Relaxed crystal structures

SbO(PO4) (C2/c), relaxed in PBE:
{"group": "C2/c", "cell": {"a": 6.904, "b": 8.202, "c": 7.141, "beta": 116.24}, "sites": [["Sb", "4a", 0, 0, 0], ["P", "4e", 0, 0.3314, 0.25], ["O", "4e", 0, 0.907, 0.25], ["O", "8f", 0.0914, 0.2235, 0.1281], ["O", "8f", 0.1828, 0.4418, 0.4034]]}

AlPO4 (C2221), relaxed in PBE:
{"group": "C222_1", "cell": {"a": 7.266, "b": 7.252, "c": 7.179}, "sites": [["Al", "4b", 0, 0.2058, 0.25], ["P", "4a", 0.2953, 0, 0], ["O", "8c", 0.1757, 0.063, 0.1653], ["O", "8c", 0.4185, 0.1606, 0.9357]]}

P2O5 (I213), relaxed in PBE:
{"group": "I2_13", "cell": {"a": 7.952}, "sites": [["P", "8a", 0.1657, 0.1657, 0.1657], ["O", "8a", 0.2713, 0.2713, 0.2713], ["O", "12b", 0.0865, 0, 0.25]]}

P2O3 (P21/m), relaxed in PBE:
{"group": "P2_1/m", "cell": {"a": 6.921, "b": 8.842, "c": 7.424, "beta": 110}, "sites": [["P", "2e", 0.1317, 0.25, 0.8581], ["P", "2e", 0.7684, 0.25, -0.0136], ["P", "4f", 0.7531, 0.418, 0.6347], ["O", "2e", 0.0216, 0.25, 0.026], ["O", "2e", 0.6826, 0.25, 0.5312], ["O", "4f", 1.0082, 0.3949, 0.7233], ["O", "4f", 0.6958, 0.3949, 0.8338]]}

PO2 (C2), relaxed in PBE:
{"group": "I2", "cell": {"a": 8.182, "b": 7.472, "c": 8.201, "beta": 84.14}, "sites": [["P", "4c", 0.9034, 0.164, 0.1578], ["P", "4c", 0.9401, 0.8087, 0.3279], ["O", "4c", -0.007, 0.3094, 0.2284], ["O", "4c", 0.8525, -0.0012, 0.2742], ["O", "4c", 0.7336, 0.2133, 0.0888], ["O", "2a", 0, 0.0648, 0], ["O", "2b", 0, 0.8838, 0.5]]}

P2O3 (I213), relaxed in PBE:
{"group": "I2_13", "cell": {"a": 8.007}, "sites": [["P", "8a", 0.1722, 0.1722, 0.1722], ["O", "12b", 0.0872, 0, 0.25]]}

SiP2O7 (P63/m), relaxed in PBE:
{"group": "P6_3/m", "cell": {"a": 4.787, "c": 12.14}, "sites": [["Si", "2b", 0, 0, 0], ["P", "4f", "1/3", "2/3", 0.1199], ["O", "2c", "1/3", "2/3", 0.25], ["O", "12i", 0.0682, 0.3295, 0.0863]]}

SiP2O7 (I-4), relaxed in PBE:
{"group": "I-4", "cell": {"a": 7.566, "c": 16.251}, "sites": [["Si", "2a", 0, 0, 0], ["Si", "2c", 0, 0.5, 0.25], ["P", "8g", 0.0903, 0.1741, 0.1546], ["O", "8g", 0.0251, 0.1711, 0.0606], ["O", "4e", 0, 0, 0.1936], ["O", "8g", -0.03, 0.3264, 0.1919], ["O", "8g", 0.2804, 0.1919, 0.1671]]}

P4O9 (R3), relaxed in PBE:
{"group": "R3", "cell": {"a": 11.525, "c": 6.547}, "sites": [["P", "3a", 0, 0, 0.35], ["P", "9b", 0.9501, 0.2198, 0.2011], ["O", "9b", 0.8203, 0.1601, 0.0994], ["O", "9b", 0.022, 0.133, 0.2188], ["O", "9b", 0.955, 0.2654, 0.435]]}

MgP2O6 (I-42m), relaxed in PBE:
{"group": "I-42m", "cell": {"a": 8.794, "c": 9.41}, "sites": [["Mg", "4d", 0, 0.5, 0.25], ["P", "8f", 0.2432, 0, 0], ["O", "8i", 0.1301, 0.1301, 0.0584], ["O", "16j", 0.3295, 0.9451, 0.1274]]}

MgP2O6 (I4122), relaxed in PBE:
{"group": "I4_122", "cell": {"a": 10.342, "c": 9.746}, "sites": [["Mg", "4a", 0, 0, 0], ["P", "8f", 0.1383, 0.25, 0.125], ["O", "8d", 0.2409, 0.2409, 0], ["O", "16g", 0.0623, 0.1266, 0.136]]}
